Relaxed structures from a DFT study of an adlayer of C2H4 on Rh(211)

They can include metastable forms and reference structures, such as a clean host or a free molecule. Learned potentials proposed many of the starting structures, and made any amorphous part.

A slab (C14H28Rh72), relaxed in rev-vdW-DF2 with the first 36 atoms held:
114
Lattice="10.4379 0 0 -2.0876 10.227 0 0 0 25" pbc="T T F"
Rh 9.394 0.852 6
Rh 7.307 2.557 6
Rh 5.219 4.261 6
Rh 3.131 5.966 6
Rh 1.044 7.67 6
Rh -1.044 9.375 6
Rh 3.479 0 6.778
Rh 1.392 1.704 6.778
Rh -0.696 3.409 6.778
Rh 7.654 5.114 6.778
Rh 5.567 6.818 6.778
Rh 3.479 8.523 6.778
Rh 5.915 0.852 7.556
Rh 3.827 2.557 7.556
Rh 1.74 4.261 7.556
Rh -0.348 5.966 7.556
Rh 8.002 7.67 7.556
Rh 5.915 9.375 7.556
Rh 0 0 8.334
Rh 8.35 1.704 8.334
Rh 6.263 3.409 8.334
Rh 4.175 5.114 8.334
Rh 2.088 6.818 8.334
Rh 0 8.523 8.334
Rh 2.436 0.852 9.112
Rh 0.348 2.557 9.112
Rh 8.698 4.261 9.112
Rh 6.611 5.966 9.112
Rh 4.523 7.67 9.112
Rh 2.436 9.375 9.112
Rh 6.959 0 9.89
Rh 4.871 1.704 9.89
Rh 2.783 3.409 9.89
Rh 0.696 5.114 9.89
Rh -1.392 6.818 9.89
Rh 6.959 8.523 9.89
Rh 9.389 0.858 10.634
Rh 1.05 7.672 10.637
Rh -1.035 9.373 10.637
Rh 7.3 2.555 10.651
Rh 5.219 4.255 10.654
Rh 3.126 5.966 10.654
Rh 1.375 1.693 11.422
Rh 5.561 6.8 11.403
Rh 3.455 8.503 11.445
Rh 1.379 10.212 11.447
Rh 9.721 3.394 11.467
Rh 7.654 5.091 11.455
Rh 5.909 0.841 12.199
Rh 3.803 2.552 12.215
Rh 1.756 4.242 12.228
Rh -0.335 5.953 12.184
Rh 8.006 7.671 12.179
Rh 5.898 9.373 12.156
Rh 8.33 10.201 12.94
Rh 8.325 1.676 12.977
Rh 6.228 3.397 12.991
Rh 4.166 5.103 12.985
Rh 2.08 6.807 13.005
Rh -0.001 8.499 12.998
Rh 2.382 0.842 13.768
Rh 0.345 2.533 13.779
Rh 6.595 5.988 13.761
Rh 4.543 7.644 13.757
Rh 2.434 9.365 13.813
Rh 8.63 4.182 13.942
Rh 9.045 6.785 14.439
Rh 6.965 8.528 14.435
Rh 4.861 1.646 14.469
Rh 0.663 5.136 14.469
Rh 4.923 10.173 14.477
Rh 2.806 3.418 14.579
H -1.133 9.684 15.417
H 9.639 0.982 15.48
C 1.288 0.491 15.552
C 0.182 1.451 15.585
H 8.109 2.185 15.703
C 7.788 3.222 15.689
H 6.706 3.356 15.742
H 5.472 4.824 15.702
C 5.734 5.884 15.685
H 3.599 6.328 15.679
C 4.588 6.8 15.685
C 2.307 9.493 15.954
C 8.658 4.234 16.122
H 1.699 6.913 16.091
H 1.28 9.162 16.125
C 0.759 6.363 16.205
H 2.05 0.571 16.334
C 4.657 0.661 16.32
C -0.44 7.196 16.254
H -0.277 8.277 16.258
H 3.032 8.752 16.301
H 0.198 2.202 16.38
H 6.529 6.13 16.399
H 4.646 7.62 16.404
H -0.791 3.972 16.502
H 8.248 5.163 16.515
C 6.872 8.966 16.49
C 5.731 9.879 16.468
C 3.562 3.842 16.594
C 2.304 3.253 16.704
H 3.655 4.914 16.739
H 8.036 0.674 16.805
H 3.814 1.188 16.778
H 4.462 3.262 16.809
H 7.834 9.398 16.784
H 5.589 0.86 16.864
H 4.821 9.489 16.942
H 2.21 2.209 16.986
H 1.44 3.865 16.956
H 0.819 5.59 16.984
H -1.201 6.907 16.995
H 6.701 7.99 16.963

A slab (C14H28Rh72), relaxed in rev-vdW-DF2 with the first 36 atoms held:
114
Lattice="10.4379 0 0 -2.0876 10.227 0 0 0 25" pbc="T T F"
Rh 9.394 0.852 6
Rh 7.307 2.557 6
Rh 5.219 4.261 6
Rh 3.131 5.966 6
Rh 1.044 7.67 6
Rh -1.044 9.375 6
Rh 3.479 0 6.778
Rh 1.392 1.704 6.778
Rh -0.696 3.409 6.778
Rh 7.654 5.114 6.778
Rh 5.567 6.818 6.778
Rh 3.479 8.523 6.778
Rh 5.915 0.852 7.556
Rh 3.827 2.557 7.556
Rh 1.74 4.261 7.556
Rh -0.348 5.966 7.556
Rh 8.002 7.67 7.556
Rh 5.915 9.375 7.556
Rh 0 0 8.334
Rh 8.35 1.704 8.334
Rh 6.263 3.409 8.334
Rh 4.175 5.114 8.334
Rh 2.088 6.818 8.334
Rh 0 8.523 8.334
Rh 2.436 0.852 9.112
Rh 0.348 2.557 9.112
Rh 8.698 4.261 9.112
Rh 6.611 5.966 9.112
Rh 4.523 7.67 9.112
Rh 2.436 9.375 9.112
Rh 6.959 0 9.89
Rh 4.871 1.704 9.89
Rh 2.783 3.409 9.89
Rh 0.696 5.114 9.89
Rh -1.392 6.818 9.89
Rh 6.959 8.523 9.89
Rh 9.389 0.858 10.633
Rh 1.05 7.672 10.637
Rh -1.035 9.373 10.637
Rh 7.3 2.554 10.651
Rh 5.219 4.255 10.654
Rh 3.126 5.966 10.654
Rh 1.376 1.694 11.422
Rh 5.561 6.8 11.403
Rh 3.455 8.503 11.445
Rh 1.38 10.211 11.447
Rh 9.721 3.393 11.467
Rh 7.654 5.09 11.456
Rh 5.909 0.841 12.199
Rh 3.804 2.552 12.215
Rh 1.757 4.242 12.228
Rh -0.336 5.952 12.184
Rh 8.007 7.67 12.178
Rh 5.899 9.373 12.156
Rh 8.33 10.201 12.94
Rh 8.326 1.676 12.976
Rh 6.227 3.397 12.991
Rh 4.166 5.103 12.984
Rh 2.081 6.807 13.005
Rh -0.001 8.498 12.998
Rh 2.382 0.842 13.768
Rh 0.344 2.533 13.778
Rh 6.595 5.988 13.761
Rh 4.543 7.645 13.757
Rh 2.435 9.365 13.814
Rh 8.63 4.182 13.942
Rh 9.044 6.784 14.437
Rh 6.965 8.528 14.435
Rh 4.861 1.647 14.47
Rh 0.662 5.136 14.469
Rh 4.923 10.173 14.476
Rh 2.806 3.419 14.579
H -1.133 9.682 15.415
H 9.637 0.981 15.479
C 1.287 0.489 15.551
C 0.18 1.449 15.583
H 8.099 2.184 15.701
C 7.785 3.223 15.688
H 6.704 3.363 15.743
H 5.468 4.824 15.702
C 5.731 5.883 15.685
H 3.597 6.327 15.677
C 4.585 6.799 15.684
C 2.305 9.49 15.954
C 8.66 4.23 16.123
H 1.694 6.908 16.098
H 1.279 9.156 16.123
C 0.752 6.361 16.207
H 2.047 0.57 16.335
C 4.653 0.658 16.32
C -0.445 7.196 16.254
H -0.281 8.277 16.259
H 3.03 8.75 16.303
H 0.196 2.2 16.378
H 6.525 6.128 16.401
H 4.642 7.619 16.404
H -0.789 3.963 16.501
H 8.255 5.159 16.518
C 6.874 8.965 16.49
C 5.732 9.876 16.469
C 3.562 3.839 16.595
C 2.302 3.253 16.703
H 3.656 4.911 16.741
H 8.035 0.671 16.807
H 3.809 1.186 16.775
H 4.46 3.258 16.81
H 7.835 9.398 16.783
H 5.584 0.856 16.866
H 4.821 9.485 16.94
H 2.205 2.209 16.984
H 1.439 3.867 16.955
H 0.807 5.585 16.985
H -1.209 6.91 16.993
H 6.705 7.989 16.964

A slab (C16H32Rh72), relaxed in rev-vdW-DF2 with the first 36 atoms held:
120
Lattice="10.4379 0 0 -2.0876 10.227 0 0 0 25" pbc="T T F"
Rh 9.394 0.852 6
Rh 7.307 2.557 6
Rh 5.219 4.261 6
Rh 3.131 5.966 6
Rh 1.044 7.67 6
Rh -1.044 9.375 6
Rh 3.479 0 6.778
Rh 1.392 1.704 6.778
Rh -0.696 3.409 6.778
Rh 7.654 5.114 6.778
Rh 5.567 6.818 6.778
Rh 3.479 8.523 6.778
Rh 5.915 0.852 7.556
Rh 3.827 2.557 7.556
Rh 1.74 4.261 7.556
Rh -0.348 5.966 7.556
Rh 8.002 7.67 7.556
Rh 5.915 9.375 7.556
Rh 0 0 8.334
Rh 8.35 1.704 8.334
Rh 6.263 3.409 8.334
Rh 4.175 5.114 8.334
Rh 2.088 6.818 8.334
Rh 0 8.523 8.334
Rh 2.436 0.852 9.112
Rh 0.348 2.557 9.112
Rh 8.698 4.261 9.112
Rh 6.611 5.966 9.112
Rh 4.523 7.67 9.112
Rh 2.436 9.375 9.112
Rh 6.959 0 9.89
Rh 4.871 1.704 9.89
Rh 2.783 3.409 9.89
Rh 0.696 5.114 9.89
Rh -1.392 6.818 9.89
Rh 6.959 8.523 9.89
Rh 9.388 0.853 10.628
Rh 7.306 2.557 10.644
Rh 5.216 4.259 10.63
Rh 1.045 7.668 10.631
Rh -1.037 9.361 10.647
Rh 3.116 5.968 10.664
Rh 1.374 1.692 11.419
Rh 9.732 3.403 11.425
Rh 7.629 5.098 11.436
Rh 5.549 6.799 11.426
Rh 3.482 8.523 11.424
Rh 1.387 10.219 11.421
Rh 3.831 2.556 12.174
Rh 1.716 4.256 12.232
Rh -0.355 5.928 12.244
Rh 7.997 7.659 12.18
Rh 5.893 9.376 12.224
Rh 5.926 0.825 12.261
Rh 8.323 10.201 12.943
Rh 8.369 1.677 12.956
Rh 6.273 3.414 13.029
Rh 4.162 5.084 12.964
Rh 2.106 6.794 12.999
Rh -0.031 8.537 12.984
Rh 2.423 0.888 13.759
Rh 0.342 2.507 13.759
Rh 8.686 4.254 13.761
Rh 6.552 5.985 13.835
Rh 4.532 7.634 13.767
Rh 2.475 9.426 13.82
Rh 2.808 3.389 14.47
Rh 8.93 6.758 14.504
Rh 6.994 8.516 14.464
Rh 4.785 1.677 14.562
Rh 4.936 10.18 14.631
Rh 0.661 4.997 14.661
C 1.209 7.945 14.69
H 1.514 6.799 14.808
H 0.022 7.92 14.822
H 6.644 1.999 15.129
C 6.632 3.147 15.056
H 9.777 0.811 15.397
H 5.766 3.636 15.497
H 3.566 5.859 15.47
C 1.48 0.622 15.627
C 0.248 1.402 15.552
C 7.908 3.629 15.586
C 4.359 6.605 15.593
H -0.748 9.764 15.61
C 1.829 8.756 15.699
C 5.689 6.036 15.796
H 8.617 2.877 15.938
H 5.689 4.998 16.135
H 1.209 9.464 16.246
H 0.116 2.162 16.325
H 7.81 4.475 16.275
H 4.072 7.394 16.29
H 2.612 8.299 16.298
H 2.17 0.937 16.412
C 3.405 3.141 16.508
H 6.325 6.622 16.457
C 8.67 7.358 16.522
C 7.716 8.464 16.469
C 4.308 1.996 16.612
C 7.621 0.561 16.682
C 1.197 5.595 16.704
H 8.151 9.442 16.685
H 3.85 4.098 16.812
C 0.197 4.626 16.77
C 4.555 9.8 16.761
H 8.661 0.325 16.882
H 7.352 1.598 16.875
H 2.406 2.997 16.945
H 2.233 5.338 16.918
H 0.949 6.645 16.862
H -0.768 7.631 16.886
H 3.87 1.064 16.985
H -0.827 4.91 16.992
H 8.299 6.443 17.006
H 6.778 8.317 17.019
H 4.846 8.782 17.013
H 3.531 10.07 17.003
H 5.271 2.194 17.099
H 0.464 3.611 17.056

A slab (C16H32Rh72), relaxed in rev-vdW-DF2 with the first 36 atoms held:
120
Lattice="10.4379 0 0 -2.0876 10.227 0 0 0 25" pbc="T T F"
Rh 9.394 0.852 6
Rh 7.307 2.557 6
Rh 5.219 4.261 6
Rh 3.131 5.966 6
Rh 1.044 7.67 6
Rh -1.044 9.375 6
Rh 3.479 0 6.778
Rh 1.392 1.704 6.778
Rh -0.696 3.409 6.778
Rh 7.654 5.114 6.778
Rh 5.567 6.818 6.778
Rh 3.479 8.523 6.778
Rh 5.915 0.852 7.556
Rh 3.827 2.557 7.556
Rh 1.74 4.261 7.556
Rh -0.348 5.966 7.556
Rh 8.002 7.67 7.556
Rh 5.915 9.375 7.556
Rh 0 0 8.334
Rh 8.35 1.704 8.334
Rh 6.263 3.409 8.334
Rh 4.175 5.114 8.334
Rh 2.088 6.818 8.334
Rh 0 8.523 8.334
Rh 2.436 0.852 9.112
Rh 0.348 2.557 9.112
Rh 8.698 4.261 9.112
Rh 6.611 5.966 9.112
Rh 4.523 7.67 9.112
Rh 2.436 9.375 9.112
Rh 6.959 0 9.89
Rh 4.871 1.704 9.89
Rh 2.783 3.409 9.89
Rh 0.696 5.114 9.89
Rh -1.392 6.818 9.89
Rh 6.959 8.523 9.89
Rh 9.384 0.858 10.634
Rh 7.308 2.549 10.646
Rh 5.209 4.246 10.634
Rh 3.121 5.971 10.634
Rh 1.045 7.662 10.646
Rh -1.053 9.359 10.634
Rh 1.367 1.693 11.408
Rh 7.643 5.093 11.416
Rh 5.543 6.806 11.408
Rh 1.381 10.207 11.415
Rh -0.686 3.397 11.465
Rh 3.489 8.51 11.465
Rh 5.922 0.838 12.247
Rh 3.829 2.568 12.17
Rh 1.706 4.273 12.245
Rh -0.341 5.951 12.247
Rh 8.005 7.682 12.17
Rh 5.881 9.386 12.245
Rh 4.138 5.089 12.945
Rh 8.313 10.203 12.944
Rh 8.338 1.69 12.98
Rh 6.276 3.432 13.034
Rh 2.075 6.803 12.98
Rh 0.013 8.546 13.034
Rh 2.457 0.888 13.662
Rh 6.632 6.002 13.662
Rh 8.679 4.271 13.779
Rh 2.416 9.385 13.778
Rh 0.307 2.484 13.858
Rh 4.482 7.598 13.858
Rh 4.772 1.69 14.544
Rh 2.813 3.426 14.47
Rh 8.947 6.803 14.544
Rh 6.988 8.54 14.47
Rh 0.687 5.074 14.603
Rh 4.861 10.188 14.603
C 6.42 3.375 15.102
C 0.157 8.487 15.102
H 6.382 2.246 15.308
H 0.12 7.358 15.307
H 9.634 0.652 15.425
H 3.373 5.765 15.425
H 5.587 3.937 15.516
H -0.676 9.049 15.516
H 1.661 0.516 15.603
C 7.736 3.805 15.582
H 5.838 5.631 15.604
C 1.473 8.918 15.581
C -0.238 1.549 15.67
C 1.171 1.497 15.696
C 5.347 6.612 15.696
C 3.939 6.662 15.67
H 8.357 3.013 15.989
H 2.095 8.126 15.988
H 7.702 4.672 16.248
H 1.44 9.785 16.248
H 1.685 2.154 16.386
H 9.717 2.236 16.361
H 3.454 7.349 16.361
H 5.86 7.269 16.386
C 3.541 3.398 16.489
C 7.716 8.512 16.49
C 4.17 2.077 16.574
C 8.346 7.192 16.575
C 7.405 0.556 16.661
H 4.213 4.244 16.679
C 0.198 4.638 16.679
C 1.143 5.669 16.661
H 8.388 9.358 16.679
C 4.374 9.751 16.679
H 8.441 0.347 16.912
H 3.5 1.279 16.915
H 7.101 1.581 16.873
H 0.516 3.631 16.944
H -0.848 4.855 16.881
H 2.178 5.459 16.912
H 7.677 6.394 16.916
H 0.84 6.695 16.872
H 4.693 8.744 16.943
H 3.327 9.967 16.881
H 5.126 2.035 17.113
H 2.62 3.528 17.074
H -1.136 7.151 17.113
H 6.795 8.642 17.075

A slab (C16H32Rh72), relaxed in rev-vdW-DF2 with the first 36 atoms held:
120
Lattice="10.4379 0 0 -2.0876 10.227 0 0 0 25" pbc="T T F"
Rh 9.394 0.852 6
Rh 7.307 2.557 6
Rh 5.219 4.261 6
Rh 3.131 5.966 6
Rh 1.044 7.67 6
Rh -1.044 9.375 6
Rh 3.479 0 6.778
Rh 1.392 1.704 6.778
Rh -0.696 3.409 6.778
Rh 7.654 5.114 6.778
Rh 5.567 6.818 6.778
Rh 3.479 8.523 6.778
Rh 5.915 0.852 7.556
Rh 3.827 2.557 7.556
Rh 1.74 4.261 7.556
Rh -0.348 5.966 7.556
Rh 8.002 7.67 7.556
Rh 5.915 9.375 7.556
Rh 0 0 8.334
Rh 8.35 1.704 8.334
Rh 6.263 3.409 8.334
Rh 4.175 5.114 8.334
Rh 2.088 6.818 8.334
Rh 0 8.523 8.334
Rh 2.436 0.852 9.112
Rh 0.348 2.557 9.112
Rh 8.698 4.261 9.112
Rh 6.611 5.966 9.112
Rh 4.523 7.67 9.112
Rh 2.436 9.375 9.112
Rh 6.959 0 9.89
Rh 4.871 1.704 9.89
Rh 2.783 3.409 9.89
Rh 0.696 5.114 9.89
Rh -1.392 6.818 9.89
Rh 6.959 8.523 9.89
Rh 9.391 0.853 10.633
Rh 7.303 2.556 10.645
Rh 5.213 4.251 10.637
Rh 3.128 5.967 10.633
Rh 1.041 7.669 10.645
Rh -1.049 9.365 10.637
Rh 1.377 1.686 11.426
Rh 9.732 3.411 11.427
Rh 7.631 5.1 11.434
Rh 5.552 6.799 11.426
Rh 3.469 8.525 11.427
Rh 1.368 10.213 11.434
Rh 5.926 0.831 12.249
Rh 3.829 2.548 12.183
Rh 1.724 4.263 12.221
Rh -0.337 5.944 12.249
Rh 8.004 7.662 12.183
Rh 5.899 9.376 12.221
Rh 8.355 1.684 12.956
Rh 6.28 3.425 13.036
Rh 4.157 5.087 12.954
Rh 2.093 6.798 12.957
Rh 0.018 8.539 13.036
Rh 8.332 10.2 12.954
Rh 0.32 2.518 13.74
Rh 4.495 7.631 13.741
Rh 2.41 0.903 13.821
Rh 8.692 4.269 13.765
Rh 6.585 6.017 13.821
Rh 2.43 9.383 13.766
Rh 2.823 3.41 14.475
Rh 6.999 8.523 14.474
Rh 4.788 1.662 14.557
Rh 0.719 5.049 14.591
Rh 8.963 6.775 14.557
Rh 4.895 10.163 14.59
C 6.581 3.213 15.074
C 0.319 8.326 15.074
H 6.564 2.066 15.171
H 0.302 7.179 15.171
H 9.842 0.62 15.359
H 3.583 5.728 15.357
C 0.098 1.449 15.527
H 5.738 3.739 15.508
C 4.274 6.56 15.526
H -0.525 8.852 15.507
C 7.881 3.65 15.583
C 1.618 8.765 15.583
C 1.483 1.071 15.766
C 5.66 6.185 15.766
H 8.546 2.862 15.932
H 2.285 7.978 15.935
H 1.667 0.065 16.152
H -0.323 2.197 16.205
H 5.847 5.18 16.154
H 3.852 7.308 16.203
H 7.829 4.492 16.282
H 1.565 9.607 16.281
H 1.993 1.788 16.401
H 6.167 6.904 16.402
C 3.612 3.298 16.483
C 7.788 8.412 16.482
C 7.545 0.492 16.636
C 4.334 2.03 16.609
C 1.283 5.606 16.636
C 8.509 7.144 16.608
H 4.223 4.189 16.665
C 0.342 4.573 16.684
H 8.399 9.303 16.665
C 4.517 9.685 16.684
H 8.597 0.292 16.822
H 2.335 5.405 16.822
H 7.244 1.512 16.87
H 0.673 3.559 16.904
H -0.695 4.785 16.935
H 0.983 6.627 16.869
H 4.849 8.671 16.903
H 3.48 9.896 16.936
H 3.746 1.187 16.988
H 2.666 3.369 17.036
H 7.921 6.301 16.988
H 6.842 8.485 17.035
H 5.314 2.084 17.098
H -0.95 7.198 17.098

A slab (C16H32Rh72), relaxed in rev-vdW-DF2 with the first 36 atoms held:
120
Lattice="10.4379 0 0 -2.0876 10.227 0 0 0 25" pbc="T T F"
Rh 9.394 0.852 6
Rh 7.307 2.557 6
Rh 5.219 4.261 6
Rh 3.131 5.966 6
Rh 1.044 7.67 6
Rh -1.044 9.375 6
Rh 3.479 0 6.778
Rh 1.392 1.704 6.778
Rh -0.696 3.409 6.778
Rh 7.654 5.114 6.778
Rh 5.567 6.818 6.778
Rh 3.479 8.523 6.778
Rh 5.915 0.852 7.556
Rh 3.827 2.557 7.556
Rh 1.74 4.261 7.556
Rh -0.348 5.966 7.556
Rh 8.002 7.67 7.556
Rh 5.915 9.375 7.556
Rh 0 0 8.334
Rh 8.35 1.704 8.334
Rh 6.263 3.409 8.334
Rh 4.175 5.114 8.334
Rh 2.088 6.818 8.334
Rh 0 8.523 8.334
Rh 2.436 0.852 9.112
Rh 0.348 2.557 9.112
Rh 8.698 4.261 9.112
Rh 6.611 5.966 9.112
Rh 4.523 7.67 9.112
Rh 2.436 9.375 9.112
Rh 6.959 0 9.89
Rh 4.871 1.704 9.89
Rh 2.783 3.409 9.89
Rh 0.696 5.114 9.89
Rh -1.392 6.818 9.89
Rh 6.959 8.523 9.89
Rh 9.393 0.858 10.618
Rh 7.304 2.557 10.642
Rh 5.215 4.255 10.633
Rh 3.12 5.965 10.642
Rh -1.043 9.36 10.638
Rh 1.039 7.668 10.651
Rh 1.381 1.694 11.418
Rh 9.725 3.4 11.436
Rh 7.634 5.096 11.431
Rh 5.549 6.792 11.409
Rh 3.465 8.524 11.432
Rh 1.393 10.215 11.439
Rh 3.832 2.548 12.181
Rh 1.715 4.27 12.224
Rh 8.008 7.645 12.21
Rh 5.901 9.365 12.167
Rh 5.93 0.825 12.257
Rh -0.362 5.961 12.296
Rh 8.341 10.206 12.916
Rh 8.349 1.665 12.96
Rh 6.268 3.419 13.037
Rh 4.16 5.094 12.968
Rh 2.083 6.798 12.963
Rh -0.016 8.532 12.973
Rh 4.501 7.651 13.711
Rh 2.429 0.87 13.771
Rh 0.334 2.481 13.772
Rh 8.69 4.259 13.753
Rh 6.567 6.007 13.798
Rh 2.406 9.358 13.859
Rh 6.97 8.557 14.379
Rh 2.806 3.392 14.456
Rh 4.795 1.689 14.575
Rh 0.671 5.019 14.58
Rh 8.986 6.832 14.627
Rh 4.924 10.217 14.602
C 6.578 3.255 15.074
H 6.48 2.101 15.221
H 9.825 0.531 15.283
H 0.522 8.067 15.303
H 2.095 7.165 15.43
C 1.606 8.132 15.407
C 0.157 1.281 15.513
C 7.931 3.549 15.543
H 5.813 3.863 15.543
H 3.655 5.9 15.495
C 4.353 6.736 15.581
C 1.496 0.724 15.674
C 5.748 6.348 15.74
H 8.562 2.689 15.772
H -0.551 9.863 15.763
C 2.187 9.244 16.022
H 5.953 5.376 16.211
H -0.19 1.975 16.285
H 7.983 4.333 16.302
H 6.325 7.121 16.257
H 3.991 7.516 16.26
H 2.11 1.234 16.422
C 3.601 3.419 16.443
H 1.539 10.022 16.409
H 3.14 9.141 16.534
C 5.81 9.578 16.549
C 4.391 2.216 16.627
C 0.48 4.25 16.593
H 4.158 4.355 16.56
C 1.185 5.459 16.64
C -1.469 7.841 16.575
H 8.195 8.603 16.634
C 7.126 0.521 16.687
H 1.014 3.314 16.718
H 6.886 9.698 16.677
H 7.641 1.472 16.838
H 2.262 5.452 16.796
C 8.663 6.493 16.779
H -0.572 4.185 16.855
H -0.48 8.209 16.852
H 5.403 8.639 16.923
H 2.674 3.434 17.023
H 7.643 6.184 16.975
H 0.707 6.384 16.954
H 3.87 1.388 17.116
H 5.383 2.362 17.063
H 6.147 0.464 17.158
H -1.032 5.851 17.233
